Relaxed structures from a DFT study of these cases:
- a 2-atom In cluster on Al(111)
- a single In adatom on Al(111)
- a 3-atom In cluster on Al(111)
- a 4-atom In cluster on Al(111)
- a 5-atom In cluster on Al(111)
- a 6-atom In cluster on Al(111)

They can include metastable forms and reference structures, such as a clean host or a free molecule. Learned potentials proposed many of the starting structures, and made any amorphous part.

A slab (Al64In5), relaxed in RPBE with the first 32 atoms held:
69
Lattice="11.4993 0 0 5.7497 9.9587 0 0 0 25.8846" pbc="T T F"
Al 1.437 0.83 2.038
Al 4.313 0.83 2.038
Al 7.187 0.83 2.038
Al 10.062 0.83 2.038
Al 2.875 3.319 2.038
Al 5.75 3.319 2.038
Al 8.624 3.319 2.038
Al 11.499 3.319 2.038
Al 4.313 5.809 2.038
Al 7.187 5.809 2.038
Al 10.062 5.809 2.038
Al 12.936 5.809 2.038
Al 5.75 8.298 2.038
Al 8.625 8.298 2.038
Al 11.499 8.298 2.038
Al 14.374 8.298 2.038
Al 2.875 1.66 4.385
Al 5.75 1.66 4.385
Al 8.625 1.66 4.385
Al 11.499 1.66 4.385
Al 4.313 4.15 4.385
Al 7.187 4.15 4.385
Al 10.062 4.15 4.385
Al 12.936 4.15 4.385
Al 5.75 6.639 4.385
Al 8.625 6.639 4.385
Al 11.499 6.639 4.385
Al 14.374 6.639 4.385
Al 7.187 9.129 4.385
Al 10.062 9.129 4.385
Al 12.936 9.129 4.385
Al 15.812 9.129 4.385
Al 2.879 0.002 6.706
Al 5.748 0.007 6.664
Al 4.314 2.496 6.701
Al 7.182 2.492 6.665
Al 10.07 2.49 6.696
Al 12.935 2.494 6.716
Al 2.875 4.979 6.664
Al 5.745 4.975 6.701
Al 8.617 4.977 6.664
Al 11.494 4.971 6.67
Al 7.187 7.465 6.706
Al 10.061 7.47 6.661
Al 12.941 7.479 6.67
Al 15.806 7.469 6.716
Al 5.752 9.957 6.719
Al 14.378 9.952 6.695
Al 4.367 0.817 9.04
Al 7.187 0.837 9.007
Al 10.046 0.839 9.049
Al 5.749 3.32 9.045
Al 8.619 3.316 9.008
Al 2.868 3.358 9.037
Al 4.276 5.796 9.036
Al 7.226 5.768 9.04
Al 10.073 5.804 8.996
Al 12.922 5.818 8.991
Al 8.674 8.27 9.042
Al 11.509 8.292 8.995
Al 1.459 0.825 9.076
Al 11.493 3.359 9.057
Al 5.765 8.282 9.076
Al 14.337 8.285 9.057
In 3.19 1.848 11.611
In 11.408 1.905 11.618
In 5.745 6.268 11.611
In 7.429 8.988 11.634
In 15.555 9.082 11.618

A slab (Al64In5), relaxed in PBEsol with the first 32 atoms held:
69
Lattice="11.3542 0 0 5.6771 9.833 0 0 0 25.558" pbc="T T F"
Al 1.419 0.819 2.012
Al 4.258 0.819 2.012
Al 7.096 0.819 2.012
Al 9.935 0.819 2.012
Al 2.838 3.277 2.012
Al 5.677 3.277 2.012
Al 8.516 3.277 2.012
Al 11.354 3.277 2.012
Al 4.258 5.735 2.012
Al 7.096 5.735 2.012
Al 9.935 5.735 2.012
Al 12.773 5.735 2.012
Al 5.677 8.194 2.012
Al 8.516 8.194 2.012
Al 11.354 8.194 2.012
Al 14.193 8.194 2.012
Al 2.838 1.639 4.33
Al 5.677 1.639 4.33
Al 8.516 1.639 4.33
Al 11.354 1.639 4.33
Al 4.258 4.097 4.33
Al 7.096 4.097 4.33
Al 9.935 4.097 4.33
Al 12.773 4.097 4.33
Al 5.677 6.556 4.33
Al 8.516 6.556 4.33
Al 11.354 6.556 4.33
Al 14.193 6.556 4.33
Al 7.096 9.014 4.33
Al 9.935 9.014 4.33
Al 12.773 9.014 4.33
Al 15.613 9.014 4.33
Al 0.001 0 6.622
Al 2.849 -0.001 6.619
Al 5.678 0.006 6.594
Al 4.263 2.464 6.627
Al 7.092 2.461 6.601
Al 9.941 2.463 6.617
Al 12.771 2.467 6.629
Al 5.674 4.91 6.627
Al 8.511 4.913 6.594
Al 11.349 4.91 6.597
Al 14.19 4.918 6.586
Al 7.102 7.366 6.619
Al 9.939 7.373 6.589
Al 12.777 7.383 6.597
Al 15.603 7.373 6.629
Al 14.192 9.826 6.617
Al 1.439 0.809 8.927
Al 4.313 0.806 8.941
Al 7.1 0.824 8.924
Al 9.917 0.829 8.917
Al 2.832 3.321 8.923
Al 8.513 3.272 8.924
Al 4.217 5.721 8.923
Al 7.136 5.695 8.941
Al 9.947 5.73 8.905
Al 12.757 5.746 8.897
Al 5.696 8.182 8.927
Al 8.569 8.164 8.932
Al 11.366 8.187 8.905
Al 5.676 3.279 8.965
Al 11.35 3.314 8.954
Al 14.159 8.18 8.954
In 3.072 1.82 11.402
In 11.293 1.812 11.402
In 5.639 6.261 11.402
In 7.317 8.886 11.432
In 15.434 8.978 11.402

A slab (Al64In5), relaxed in RPBE with the first 32 atoms held:
69
Lattice="11.4993 0 0 5.7497 9.9587 0 0 0 25.8846" pbc="T T F"
Al 1.437 0.83 2.038
Al 4.313 0.83 2.038
Al 7.187 0.83 2.038
Al 10.062 0.83 2.038
Al 2.875 3.319 2.038
Al 5.75 3.319 2.038
Al 8.624 3.319 2.038
Al 11.499 3.319 2.038
Al 4.313 5.809 2.038
Al 7.187 5.809 2.038
Al 10.062 5.809 2.038
Al 12.936 5.809 2.038
Al 5.75 8.298 2.038
Al 8.625 8.298 2.038
Al 11.499 8.298 2.038
Al 14.374 8.298 2.038
Al 2.875 1.66 4.385
Al 5.75 1.66 4.385
Al 8.625 1.66 4.385
Al 11.499 1.66 4.385
Al 4.313 4.15 4.385
Al 7.187 4.15 4.385
Al 10.062 4.15 4.385
Al 12.936 4.15 4.385
Al 5.75 6.639 4.385
Al 8.625 6.639 4.385
Al 11.499 6.639 4.385
Al 14.374 6.639 4.385
Al 7.187 9.129 4.385
Al 10.062 9.129 4.385
Al 12.936 9.129 4.385
Al 15.812 9.129 4.385
Al 5.762 0.01 6.711
Al 8.628 0.026 6.696
Al 1.441 2.486 6.684
Al 4.311 2.493 6.68
Al 7.186 2.489 6.685
Al 10.073 2.483 6.67
Al 2.887 4.958 6.695
Al 5.755 4.977 6.679
Al 8.625 4.981 6.685
Al 11.479 4.963 6.696
Al 4.337 7.47 6.695
Al 7.184 7.469 6.68
Al 10.059 7.453 6.711
Al 12.928 7.474 6.688
Al 5.755 9.957 6.684
Al 8.627 9.957 6.671
Al 12.916 5.789 8.938
Al 14.381 8.327 8.938
Al 1.443 0.827 9.024
Al 4.309 0.827 9.016
Al 10.075 0.853 9.017
Al 5.755 3.325 9.018
Al 8.621 3.322 9.019
Al 11.486 3.297 9.016
Al 4.34 5.794 9.046
Al 7.185 5.802 9.018
Al 8.626 8.304 9.016
Al 7.184 0.91 9.095
Al 2.881 3.237 9.082
Al 9.991 5.772 9.095
Al 5.825 8.335 9.083
Al 11.468 8.317 9.054
In 14.243 4.817 11.496
In 11.411 6.455 11.497
In 15.887 7.665 11.496
In 13.053 9.299 11.497
In 13.612 7.08 13.836

A slab (Al64In5), relaxed in PBEsol with the first 32 atoms held:
69
Lattice="11.3542 0 0 5.6771 9.833 0 0 0 25.558" pbc="T T F"
Al 1.419 0.819 2.012
Al 4.258 0.819 2.012
Al 7.096 0.819 2.012
Al 9.935 0.819 2.012
Al 2.838 3.277 2.012
Al 5.677 3.277 2.012
Al 8.516 3.277 2.012
Al 11.354 3.277 2.012
Al 4.258 5.735 2.012
Al 7.096 5.735 2.012
Al 9.935 5.735 2.012
Al 12.773 5.735 2.012
Al 5.677 8.194 2.012
Al 8.516 8.194 2.012
Al 11.354 8.194 2.012
Al 14.193 8.194 2.012
Al 2.838 1.639 4.33
Al 5.677 1.639 4.33
Al 8.516 1.639 4.33
Al 11.354 1.639 4.33
Al 4.258 4.097 4.33
Al 7.096 4.097 4.33
Al 9.935 4.097 4.33
Al 12.773 4.097 4.33
Al 5.677 6.556 4.33
Al 8.516 6.556 4.33
Al 11.354 6.556 4.33
Al 14.193 6.556 4.33
Al 7.096 9.014 4.33
Al 9.935 9.014 4.33
Al 12.773 9.014 4.33
Al 15.613 9.014 4.33
Al 0.007 -0.001 6.612
Al 5.687 0.014 6.633
Al 8.52 0.032 6.614
Al 1.423 2.454 6.611
Al 4.258 2.46 6.609
Al 7.096 2.459 6.612
Al 9.946 2.452 6.601
Al 2.854 4.891 6.606
Al 5.688 4.911 6.602
Al 8.516 4.917 6.613
Al 11.329 4.897 6.614
Al 4.288 7.375 6.606
Al 7.095 7.374 6.609
Al 9.929 7.359 6.633
Al 12.761 7.382 6.592
Al 8.519 9.831 6.602
Al 12.758 5.719 8.801
Al 14.198 8.218 8.801
Al 1.426 0.816 8.933
Al 4.257 0.816 8.928
Al 9.947 0.838 8.926
Al 5.683 3.283 8.929
Al 8.513 3.28 8.927
Al 11.344 3.258 8.926
Al 4.289 5.721 8.921
Al 7.095 5.729 8.93
Al 8.519 8.197 8.929
Al 11.322 8.212 8.93
Al 7.095 0.896 8.99
Al 2.846 3.199 8.979
Al 9.868 5.699 8.991
Al 5.75 8.228 8.98
In 14.051 4.81 11.289
In 11.325 6.383 11.291
In 15.63 7.557 11.29
In 12.901 9.125 11.29
In 13.456 6.982 13.491

A slab (Al64In6), relaxed in r2SCAN+rVV10 with the first 32 atoms held:
70
Lattice="11.284 0 0 5.642 9.7722 0 0 0 25.4" pbc="T T F"
Al 1.41 0.814 2
Al 4.232 0.814 2
Al 7.052 0.814 2
Al 9.874 0.814 2
Al 2.821 3.257 2
Al 5.642 3.257 2
Al 8.463 3.257 2
Al 11.284 3.257 2
Al 4.232 5.7 2
Al 7.052 5.7 2
Al 9.874 5.7 2
Al 12.694 5.7 2
Al 5.642 8.143 2
Al 8.463 8.143 2
Al 11.284 8.143 2
Al 14.105 8.143 2
Al 2.821 1.629 4.303
Al 5.642 1.629 4.303
Al 8.463 1.629 4.303
Al 11.284 1.629 4.303
Al 4.232 4.072 4.303
Al 7.052 4.072 4.303
Al 9.874 4.072 4.303
Al 12.694 4.072 4.303
Al 5.642 6.515 4.303
Al 8.463 6.515 4.303
Al 11.284 6.515 4.303
Al 14.105 6.515 4.303
Al 7.052 8.958 4.303
Al 9.874 8.958 4.303
Al 12.694 8.958 4.303
Al 15.516 8.958 4.303
Al 4.218 2.438 6.599
Al 7.046 2.443 6.575
Al 9.866 2.439 6.575
Al 12.69 2.444 6.582
Al 5.64 4.886 6.573
Al 8.451 4.878 6.582
Al 11.282 4.882 6.582
Al 14.099 4.883 6.584
Al 7.051 7.329 6.584
Al 9.865 7.331 6.593
Al 12.683 7.321 6.599
Al 15.514 7.328 6.573
Al 8.46 9.765 6.593
Al 11.266 9.763 6.593
Al 14.101 9.767 6.575
Al 16.912 9.767 6.582
Al 1.397 0.828 8.828
Al 9.878 5.683 8.828
Al 8.468 8.147 8.849
Al 4.235 0.826 8.921
Al 7.037 0.805 8.886
Al 9.822 0.818 8.925
Al 5.629 3.249 8.867
Al 8.44 3.211 8.925
Al 2.828 3.288 8.935
Al 11.276 3.254 8.86
Al 4.236 5.703 8.879
Al 7.029 5.681 8.911
Al 12.724 5.692 8.935
Al 5.613 8.133 8.911
Al 11.296 8.142 8.921
Al 14.091 8.137 8.868
In 11.245 0.227 11.369
In 2.637 1.762 11.386
In 8.643 4.736 11.37
In 11.306 6.293 11.385
In 7.108 7.359 11.376
In 9.805 8.921 11.387

A slab (Al64In6), relaxed in r2SCAN+rVV10 with the first 32 atoms held:
70
Lattice="11.284 0 0 5.642 9.7722 0 0 0 25.4" pbc="T T F"
Al 1.41 0.814 2
Al 4.232 0.814 2
Al 7.052 0.814 2
Al 9.874 0.814 2
Al 2.821 3.257 2
Al 5.642 3.257 2
Al 8.463 3.257 2
Al 11.284 3.257 2
Al 4.232 5.7 2
Al 7.052 5.7 2
Al 9.874 5.7 2
Al 12.694 5.7 2
Al 5.642 8.143 2
Al 8.463 8.143 2
Al 11.284 8.143 2
Al 14.105 8.143 2
Al 2.821 1.629 4.303
Al 5.642 1.629 4.303
Al 8.463 1.629 4.303
Al 11.284 1.629 4.303
Al 4.232 4.072 4.303
Al 7.052 4.072 4.303
Al 9.874 4.072 4.303
Al 12.694 4.072 4.303
Al 5.642 6.515 4.303
Al 8.463 6.515 4.303
Al 11.284 6.515 4.303
Al 14.105 6.515 4.303
Al 7.052 8.958 4.303
Al 9.874 8.958 4.303
Al 12.694 8.958 4.303
Al 15.516 8.958 4.303
Al 2.816 0.005 6.585
Al 5.645 0.005 6.567
Al 8.466 0.003 6.591
Al 11.288 0.009 6.596
Al 1.422 2.443 6.565
Al 4.231 2.443 6.585
Al 7.065 2.439 6.58
Al 9.877 2.442 6.557
Al 2.82 4.88 6.58
Al 5.646 4.885 6.6
Al 8.472 4.89 6.602
Al 11.282 4.898 6.566
Al 7.053 7.332 6.599
Al 9.874 7.326 6.594
Al 12.694 7.33 6.56
Al 15.513 7.331 6.588
Al 1.413 0.836 8.902
Al 4.24 0.815 8.891
Al 7.063 0.799 8.899
Al 9.887 0.844 8.87
Al 2.786 3.249 8.904
Al 5.657 3.216 8.875
Al 8.51 3.24 8.887
Al 11.293 3.267 8.865
Al 4.196 5.687 8.899
Al 7.044 5.69 8.917
Al 9.911 5.697 8.923
Al 12.683 5.701 8.863
Al 5.641 8.136 8.902
Al 14.065 8.13 8.902
Al 8.489 8.161 8.892
Al 11.288 8.152 8.882
In 4.098 3.712 11.39
In 7.199 3.724 11.4
In 5.458 6.475 11.436
In 8.674 6.475 11.412
In 7.193 9.18 11.421
In 15.318 9.183 11.378

A slab (Al64In6), relaxed in r2SCAN+rVV10 with the first 32 atoms held:
70
Lattice="11.284 0 0 5.642 9.7722 0 0 0 25.4" pbc="T T F"
Al 1.41 0.814 2
Al 4.232 0.814 2
Al 7.052 0.814 2
Al 9.874 0.814 2
Al 2.821 3.257 2
Al 5.642 3.257 2
Al 8.463 3.257 2
Al 11.284 3.257 2
Al 4.232 5.7 2
Al 7.052 5.7 2
Al 9.874 5.7 2
Al 12.694 5.7 2
Al 5.642 8.143 2
Al 8.463 8.143 2
Al 11.284 8.143 2
Al 14.105 8.143 2
Al 2.821 1.629 4.303
Al 5.642 1.629 4.303
Al 8.463 1.629 4.303
Al 11.284 1.629 4.303
Al 4.232 4.072 4.303
Al 7.052 4.072 4.303
Al 9.874 4.072 4.303
Al 12.694 4.072 4.303
Al 5.642 6.515 4.303
Al 8.463 6.515 4.303
Al 11.284 6.515 4.303
Al 14.105 6.515 4.303
Al 7.052 8.958 4.303
Al 9.874 8.958 4.303
Al 12.694 8.958 4.303
Al 15.516 8.958 4.303
Al 2.833 0.001 6.583
Al 5.645 0.009 6.577
Al 4.245 2.427 6.593
Al 7.057 2.443 6.571
Al 9.88 2.442 6.576
Al 12.682 2.433 6.586
Al 5.664 4.886 6.595
Al 8.458 4.882 6.577
Al 11.283 4.87 6.609
Al 14.103 4.89 6.569
Al 7.058 7.32 6.584
Al 9.884 7.325 6.596
Al 12.709 7.342 6.609
Al 15.519 7.347 6.588
Al 5.656 9.765 6.571
Al 14.11 9.771 6.575
Al 2.799 3.246 8.806
Al 4.233 5.73 8.808
Al 1.4 0.794 8.879
Al 7.059 0.831 8.873
Al 9.873 0.818 8.883
Al 8.455 3.249 8.876
Al 5.656 3.255 8.896
Al 9.856 5.682 8.903
Al 12.697 5.702 8.896
Al 8.463 8.146 8.896
Al 5.657 8.167 8.881
Al 11.293 8.173 8.904
Al 4.231 0.772 8.956
Al 11.231 3.225 8.951
Al 7.092 5.726 8.959
Al 14.11 8.212 8.951
In 4.11 2.32 11.32
In 12.646 3.851 11.34
In 5.695 5.07 11.33
In 14.265 6.664 11.336
In 11.146 6.593 11.416
In 3.534 4.478 13.552

A slab (Al64In6), relaxed in r2SCAN+rVV10 with the first 32 atoms held:
70
Lattice="11.284 0 0 5.642 9.7722 0 0 0 25.4" pbc="T T F"
Al 1.41 0.814 2
Al 4.232 0.814 2
Al 7.052 0.814 2
Al 9.874 0.814 2
Al 2.821 3.257 2
Al 5.642 3.257 2
Al 8.463 3.257 2
Al 11.284 3.257 2
Al 4.232 5.7 2
Al 7.052 5.7 2
Al 9.874 5.7 2
Al 12.694 5.7 2
Al 5.642 8.143 2
Al 8.463 8.143 2
Al 11.284 8.143 2
Al 14.105 8.143 2
Al 2.821 1.629 4.303
Al 5.642 1.629 4.303
Al 8.463 1.629 4.303
Al 11.284 1.629 4.303
Al 4.232 4.072 4.303
Al 7.052 4.072 4.303
Al 9.874 4.072 4.303
Al 12.694 4.072 4.303
Al 5.642 6.515 4.303
Al 8.463 6.515 4.303
Al 11.284 6.515 4.303
Al 14.105 6.515 4.303
Al 7.052 8.958 4.303
Al 9.874 8.958 4.303
Al 12.694 8.958 4.303
Al 15.516 8.958 4.303
Al 2.82 0.015 6.589
Al 11.288 0.017 6.589
Al 4.235 2.447 6.597
Al 7.054 2.44 6.565
Al 9.872 2.448 6.596
Al 12.696 2.449 6.61
Al 2.829 4.881 6.565
Al 5.646 4.887 6.57
Al 8.463 4.887 6.57
Al 11.278 4.882 6.566
Al 7.055 7.317 6.557
Al 9.889 7.322 6.591
Al 12.697 7.33 6.593
Al 15.503 7.322 6.591
Al 11.288 9.755 6.595
Al 14.103 9.756 6.594
Al 5.659 8.145 8.819
Al 8.452 8.145 8.82
Al 1.411 0.815 8.942
Al 4.268 0.811 8.893
Al 7.055 0.802 8.875
Al 9.842 0.81 8.891
Al 5.649 3.239 8.886
Al 8.461 3.237 8.887
Al 2.84 3.332 8.909
Al 11.271 3.332 8.907
Al 7.055 5.599 8.918
Al 4.234 5.7 8.864
Al 9.875 5.699 8.864
Al 12.698 5.711 8.875
Al 11.298 8.124 8.969
Al 14.095 8.124 8.967
In 3.013 1.911 11.315
In 11.085 1.92 11.316
In 7.057 7.135 11.262
In 9.824 8.777 11.373
In 15.57 8.776 11.37
In 7.049 9.648 12.99

A slab (Al64In6), relaxed in RPBE with the first 32 atoms held:
70
Lattice="11.4993 0 0 5.7497 9.9587 0 0 0 25.8846" pbc="T T F"
Al 1.437 0.83 2.038
Al 4.313 0.83 2.038
Al 7.187 0.83 2.038
Al 10.062 0.83 2.038
Al 2.875 3.319 2.038
Al 5.75 3.319 2.038
Al 8.624 3.319 2.038
Al 11.499 3.319 2.038
Al 4.313 5.809 2.038
Al 7.187 5.809 2.038
Al 10.062 5.809 2.038
Al 12.936 5.809 2.038
Al 5.75 8.298 2.038
Al 8.625 8.298 2.038
Al 11.499 8.298 2.038
Al 14.374 8.298 2.038
Al 2.875 1.66 4.385
Al 5.75 1.66 4.385
Al 8.625 1.66 4.385
Al 11.499 1.66 4.385
Al 4.313 4.15 4.385
Al 7.187 4.15 4.385
Al 10.062 4.15 4.385
Al 12.936 4.15 4.385
Al 5.75 6.639 4.385
Al 8.625 6.639 4.385
Al 11.499 6.639 4.385
Al 14.374 6.639 4.385
Al 7.187 9.129 4.385
Al 10.062 9.129 4.385
Al 12.936 9.129 4.385
Al 15.812 9.129 4.385
Al 4.298 2.482 6.703
Al 7.184 2.491 6.673
Al 10.059 2.488 6.681
Al 12.93 2.488 6.698
Al 5.754 4.98 6.672
Al 8.617 4.974 6.697
Al 11.494 4.974 6.698
Al 14.368 4.976 6.682
Al 4.315 7.472 6.672
Al 7.189 7.47 6.7
Al 10.05 7.468 6.712
Al 12.923 7.461 6.703
Al 8.617 9.949 6.712
Al 11.476 9.945 6.7
Al 14.374 9.955 6.673
Al 17.24 9.955 6.697
Al 1.427 0.845 8.999
Al 7.17 0.82 9.011
Al 5.739 3.311 8.995
Al 11.492 3.315 9.018
Al 4.321 5.814 9.002
Al 10.07 5.793 8.999
Al 8.633 8.304 9.011
Al 14.361 8.294 8.995
Al 4.314 0.846 9.075
Al 10.003 0.836 9.057
Al 8.6 3.266 9.055
Al 2.887 3.358 9.066
Al 7.169 5.785 9.062
Al 12.976 5.801 9.066
Al 5.72 8.295 9.063
Al 11.514 8.292 9.075
In 11.407 0.266 11.593
In 2.705 1.866 11.611
In 8.811 4.763 11.593
In 11.593 6.389 11.611
In 7.231 7.492 11.602
In 10.021 9.106 11.613

A slab (Al64In6), relaxed in PBEsol with the first 32 atoms held:
70
Lattice="11.3542 0 0 5.6771 9.833 0 0 0 25.558" pbc="T T F"
Al 1.419 0.819 2.012
Al 4.258 0.819 2.012
Al 7.096 0.819 2.012
Al 9.935 0.819 2.012
Al 2.838 3.277 2.012
Al 5.677 3.277 2.012
Al 8.516 3.277 2.012
Al 11.354 3.277 2.012
Al 4.258 5.735 2.012
Al 7.096 5.735 2.012
Al 9.935 5.735 2.012
Al 12.773 5.735 2.012
Al 5.677 8.194 2.012
Al 8.516 8.194 2.012
Al 11.354 8.194 2.012
Al 14.193 8.194 2.012
Al 2.838 1.639 4.33
Al 5.677 1.639 4.33
Al 8.516 1.639 4.33
Al 11.354 1.639 4.33
Al 4.258 4.097 4.33
Al 7.096 4.097 4.33
Al 9.935 4.097 4.33
Al 12.773 4.097 4.33
Al 5.677 6.556 4.33
Al 8.516 6.556 4.33
Al 11.354 6.556 4.33
Al 14.193 6.556 4.33
Al 7.096 9.014 4.33
Al 9.935 9.014 4.33
Al 12.773 9.014 4.33
Al 15.613 9.014 4.33
Al 4.244 2.453 6.63
Al 7.091 2.459 6.606
Al 9.93 2.456 6.611
Al 12.766 2.462 6.618
Al 5.675 4.914 6.6
Al 8.503 4.905 6.609
Al 11.354 4.908 6.618
Al 14.187 4.913 6.613
Al 7.094 7.373 6.612
Al 9.925 7.376 6.619
Al 12.763 7.366 6.63
Al 15.608 7.374 6.6
Al 8.512 9.824 6.619
Al 11.336 9.823 6.623
Al 14.191 9.828 6.606
Al 17.015 9.828 6.61
Al 1.409 0.829 8.853
Al 7.079 0.81 8.926
Al 5.663 3.268 8.914
Al 11.346 3.273 8.935
Al 4.261 5.738 8.916
Al 7.071 5.714 8.945
Al 9.938 5.722 8.853
Al 5.646 8.182 8.944
Al 8.522 8.198 8.877
Al 14.178 8.187 8.914
Al 4.263 0.832 8.958
Al 9.878 0.823 8.966
Al 8.491 3.226 8.966
Al 2.847 3.312 8.975
Al 12.807 5.726 8.976
Al 11.368 8.193 8.958
In 11.338 0.23 11.379
In 2.651 1.759 11.397
In 8.708 4.785 11.379
In 11.363 6.335 11.397
In 7.173 7.417 11.402
In 9.852 8.967 11.413

A slab (Al64In6), relaxed in RPBE with the first 32 atoms held:
70
Lattice="11.4993 0 0 5.7497 9.9587 0 0 0 25.8846" pbc="T T F"
Al 1.437 0.83 2.038
Al 4.313 0.83 2.038
Al 7.187 0.83 2.038
Al 10.062 0.83 2.038
Al 2.875 3.319 2.038
Al 5.75 3.319 2.038
Al 8.624 3.319 2.038
Al 11.499 3.319 2.038
Al 4.313 5.809 2.038
Al 7.187 5.809 2.038
Al 10.062 5.809 2.038
Al 12.936 5.809 2.038
Al 5.75 8.298 2.038
Al 8.625 8.298 2.038
Al 11.499 8.298 2.038
Al 14.374 8.298 2.038
Al 2.875 1.66 4.385
Al 5.75 1.66 4.385
Al 8.625 1.66 4.385
Al 11.499 1.66 4.385
Al 4.313 4.15 4.385
Al 7.187 4.15 4.385
Al 10.062 4.15 4.385
Al 12.936 4.15 4.385
Al 5.75 6.639 4.385
Al 8.625 6.639 4.385
Al 11.499 6.639 4.385
Al 14.374 6.639 4.385
Al 7.187 9.129 4.385
Al 10.062 9.129 4.385
Al 12.936 9.129 4.385
Al 15.812 9.129 4.385
Al 2.871 0.01 6.712
Al 5.755 0.009 6.697
Al 8.62 0.01 6.697
Al 11.503 0.011 6.712
Al 1.438 2.488 6.697
Al 4.314 2.499 6.694
Al 7.188 2.496 6.682
Al 10.06 2.499 6.694
Al 2.874 4.977 6.673
Al 5.746 4.986 6.672
Al 8.629 4.985 6.672
Al 11.501 4.976 6.674
Al 7.187 7.501 6.7
Al 10.062 7.485 6.703
Al 12.937 7.475 6.679
Al 15.812 7.487 6.702
Al 1.439 0.835 9.007
Al 4.332 0.825 8.999
Al 7.188 0.84 9.026
Al 10.044 0.828 8.999
Al 4.316 5.829 8.995
Al 7.187 5.834 9.001
Al 10.059 5.829 8.997
Al 12.938 5.8 9
Al 2.897 3.35 9.059
Al 5.785 3.37 9.05
Al 8.592 3.37 9.051
Al 11.483 3.351 9.059
Al 5.738 8.294 9.08
Al 8.632 8.293 9.08
Al 11.527 8.268 9.057
Al 14.346 8.268 9.055
In 4.626 2.409 11.597
In 9.766 2.419 11.598
In 1.445 2.503 11.603
In 7.181 9.233 11.617
In 10.329 9.151 11.616
In 15.525 9.156 11.615

A slab (Al64In6), relaxed in PBEsol with the first 32 atoms held:
70
Lattice="11.3542 0 0 5.6771 9.833 0 0 0 25.558" pbc="T T F"
Al 1.419 0.819 2.012
Al 4.258 0.819 2.012
Al 7.096 0.819 2.012
Al 9.935 0.819 2.012
Al 2.838 3.277 2.012
Al 5.677 3.277 2.012
Al 8.516 3.277 2.012
Al 11.354 3.277 2.012
Al 4.258 5.735 2.012
Al 7.096 5.735 2.012
Al 9.935 5.735 2.012
Al 12.773 5.735 2.012
Al 5.677 8.194 2.012
Al 8.516 8.194 2.012
Al 11.354 8.194 2.012
Al 14.193 8.194 2.012
Al 2.838 1.639 4.33
Al 5.677 1.639 4.33
Al 8.516 1.639 4.33
Al 11.354 1.639 4.33
Al 4.258 4.097 4.33
Al 7.096 4.097 4.33
Al 9.935 4.097 4.33
Al 12.773 4.097 4.33
Al 5.677 6.556 4.33
Al 8.516 6.556 4.33
Al 11.354 6.556 4.33
Al 14.193 6.556 4.33
Al 7.096 9.014 4.33
Al 9.935 9.014 4.33
Al 12.773 9.014 4.33
Al 15.613 9.014 4.33
Al 0.004 0.007 6.617
Al 2.834 0.007 6.617
Al 5.683 0.003 6.618
Al 8.51 0.003 6.618
Al 4.261 2.474 6.61
Al 7.096 2.459 6.612
Al 9.932 2.475 6.611
Al 12.773 2.464 6.613
Al 2.84 4.918 6.598
Al 5.674 4.918 6.605
Al 8.519 4.919 6.605
Al 11.352 4.918 6.598
Al 7.096 7.393 6.625
Al 9.937 7.386 6.627
Al 12.774 7.384 6.613
Al 15.61 7.385 6.627
Al 1.419 0.806 8.872
Al 4.27 0.821 8.853
Al 7.096 0.83 8.937
Al 9.923 0.821 8.854
Al 2.844 3.306 8.945
Al 11.348 3.306 8.946
Al 4.259 5.749 8.913
Al 9.934 5.749 8.913
Al 12.774 5.73 8.916
Al 7.096 5.758 8.931
Al 5.71 3.327 8.963
Al 8.482 3.327 8.963
Al 5.668 8.179 8.96
Al 8.525 8.179 8.959
Al 11.379 8.168 8.979
Al 14.169 8.169 8.979
In 1.417 2.345 11.397
In 4.474 2.354 11.376
In 9.712 2.352 11.377
In 7.097 9.092 11.412
In 10.136 9.115 11.403
In 15.413 9.113 11.405
